Relaxed structures: Ag(001) on LiCl(001) (rock salt structure)

The metal film is strained to fit the substrate, and the learned potential PET-MAD placed it. DFT then relaxed the substrate's upper half and the film's two nearest planes, with the rest of the film rigid.

The interface (32 Ag, 20 Cl and 20 Li atoms), relaxed in r2SCAN+rVV10:
72
Lattice="3.592 7.184 0 -7.184 3.592 0 0 0 28.1537" pbc="T T F"
Cl -1.797 1.793 5.5
Cl -5.389 5.385 5.5
Cl -1.797 5.385 5.5
Cl 1.795 5.385 5.5
Cl -1.797 8.977 5.5
Li -3.594 3.589 5.667
Li -0.002 3.589 5.667
Li -3.594 7.181 5.667
Li -0.002 7.181 5.667
Li 3.59 7.181 5.667
Cl 0 0 8.105
Li -1.796 1.796 8.105
Cl -3.592 3.592 8.105
Cl 0 3.592 8.105
Li -5.388 5.388 8.105
Li -1.796 5.388 8.105
Li 1.796 5.388 8.105
Cl -3.592 7.184 8.105
Cl 0 7.184 8.105
Li -1.796 8.98 8.105
Cl -1.793 1.798 10.679
Li -7.181 3.594 10.686
Li -3.592 3.596 10.692
Li 0 3.589 10.694
Cl -5.388 5.389 10.684
Cl -1.8 5.388 10.679
Cl 1.797 5.387 10.679
Li -3.597 7.186 10.694
Li -0.001 7.184 10.723
Cl -1.797 8.985 10.68
Li -1.788 1.789 13.176
Li -5.388 5.392 13.2
Li -1.808 5.393 13.173
Li 1.789 5.382 13.177
Li -1.79 8.992 13.174
Cl -7.173 3.59 13.3
Cl -3.585 3.602 13.294
Cl -0.007 3.583 13.291
Cl -3.604 7.195 13.292
Cl -0.001 7.183 13.252
Ag -0.033 2.836 16.346
Ag -2.723 1.932 16.403
Ag -6.316 3.731 16.351
Ag -3.62 4.63 16.357
Ag -0.931 5.533 16.406
Ag 1.761 6.425 16.399
Ag -4.519 7.327 16.354
Ag -1.822 8.224 16.412
Ag -0.921 1.046 18.431
Ag -4.528 2.843 18.436
Ag -1.825 3.732 18.434
Ag 0.875 4.623 18.432
Ag -5.421 5.529 18.409
Ag -2.733 6.419 18.437
Ag -3.625 9.121 18.435
Ag -0.029 7.325 18.457
Ag -2.724 1.937 20.518
Ag -0.03 2.835 20.518
Ag -6.316 3.733 20.518
Ag -3.622 4.631 20.518
Ag -0.928 5.529 20.518
Ag 1.766 6.427 20.518
Ag -4.52 7.325 20.518
Ag -1.826 8.223 20.518
Ag -0.928 1.039 22.555
Ag -4.52 2.835 22.555
Ag -1.826 3.733 22.555
Ag 0.868 4.631 22.555
Ag -5.418 5.529 22.555
Ag -2.724 6.427 22.555
Ag -0.03 7.325 22.555
Ag -3.622 9.121 22.555

The strained film alone (32 Ag atoms), relaxed in r2SCAN+rVV10:
32
Lattice="3.592 7.184 0 -7.184 3.592 0 0 0 28.1537" pbc="T T F"
Ag -0.033 2.836 16.346
Ag -2.723 1.932 16.403
Ag -6.316 3.731 16.351
Ag -3.62 4.63 16.357
Ag -0.931 5.533 16.406
Ag 1.761 6.425 16.399
Ag -4.519 7.327 16.354
Ag -1.822 8.224 16.412
Ag -0.921 1.046 18.431
Ag -4.528 2.843 18.436
Ag -1.825 3.732 18.434
Ag 0.875 4.623 18.432
Ag -5.421 5.529 18.409
Ag -2.733 6.419 18.437
Ag -3.625 9.121 18.435
Ag -0.029 7.325 18.457
Ag -2.724 1.937 20.518
Ag -0.03 2.835 20.518
Ag -6.316 3.733 20.518
Ag -3.622 4.631 20.518
Ag -0.928 5.529 20.518
Ag 1.766 6.427 20.518
Ag -4.52 7.325 20.518
Ag -1.826 8.223 20.518
Ag -0.928 1.039 22.555
Ag -4.52 2.835 22.555
Ag -1.826 3.733 22.555
Ag 0.868 4.631 22.555
Ag -5.418 5.529 22.555
Ag -2.724 6.427 22.555
Ag -0.03 7.325 22.555
Ag -3.622 9.121 22.555

The substrate's slab alone (20 Cl and 20 Li atoms), relaxed in r2SCAN+rVV10:
40
Lattice="3.592 7.184 0 -7.184 3.592 0 0 0 28.1537" pbc="T T F"
Cl -1.797 1.793 5.5
Cl -5.389 5.385 5.5
Cl -1.797 5.385 5.5
Cl 1.795 5.385 5.5
Cl -1.797 8.977 5.5
Li -3.594 3.589 5.667
Li -0.002 3.589 5.667
Li -3.594 7.181 5.667
Li -0.002 7.181 5.667
Li 3.59 7.181 5.667
Cl 0 0 8.105
Li -1.796 1.796 8.105
Cl -3.592 3.592 8.105
Cl 0 3.592 8.105
Li -5.388 5.388 8.105
Li -1.796 5.388 8.105
Li 1.796 5.388 8.105
Cl -3.592 7.184 8.105
Cl 0 7.184 8.105
Li -1.796 8.98 8.105
Cl -1.802 1.792 10.638
Cl -5.394 5.385 10.638
Cl -1.802 5.385 10.638
Cl 1.79 5.384 10.638
Cl -1.801 8.976 10.638
Li -3.598 3.588 10.696
Li -0.006 3.588 10.696
Li -3.598 7.18 10.696
Li -0.006 7.18 10.696
Li 3.586 7.18 10.696
Li -1.799 1.793 13.073
Li -5.391 5.385 13.073
Li -1.799 5.385 13.073
Li 1.793 5.385 13.073
Li -1.799 8.977 13.073
Cl -3.599 3.588 13.239
Cl -0.007 3.588 13.239
Cl -3.599 7.18 13.239
Cl -0.007 7.18 13.239
Cl 3.585 7.18 13.239

The strained film alone (32 Ag atoms), relaxed in r2SCAN+rVV10:
32
Lattice="3.592 7.184 0 -7.184 3.592 0 0 0 28.1537" pbc="T T F"
Ag -2.74 1.938 15.309
Ag -0.046 2.836 15.309
Ag -6.332 3.734 15.309
Ag -3.638 4.632 15.309
Ag -0.944 5.53 15.309
Ag 1.75 6.428 15.309
Ag -4.536 7.326 15.309
Ag -1.842 8.224 15.309
Ag -0.943 1.039 17.381
Ag -4.535 2.835 17.381
Ag -1.841 3.733 17.381
Ag 0.853 4.631 17.381
Ag -5.433 5.529 17.381
Ag -2.739 6.427 17.381
Ag -0.045 7.325 17.381
Ag -3.637 9.121 17.381
Ag -2.738 1.937 19.497
Ag -0.044 2.835 19.497
Ag -6.33 3.733 19.497
Ag -3.636 4.631 19.497
Ag -0.942 5.529 19.497
Ag 1.752 6.427 19.497
Ag -4.534 7.325 19.497
Ag -1.84 8.223 19.497
Ag -0.942 1.039 21.535
Ag -4.534 2.835 21.535
Ag -1.84 3.733 21.535
Ag 0.854 4.631 21.535
Ag -5.432 5.529 21.535
Ag -2.738 6.427 21.535
Ag -0.044 7.325 21.535
Ag -3.636 9.121 21.535
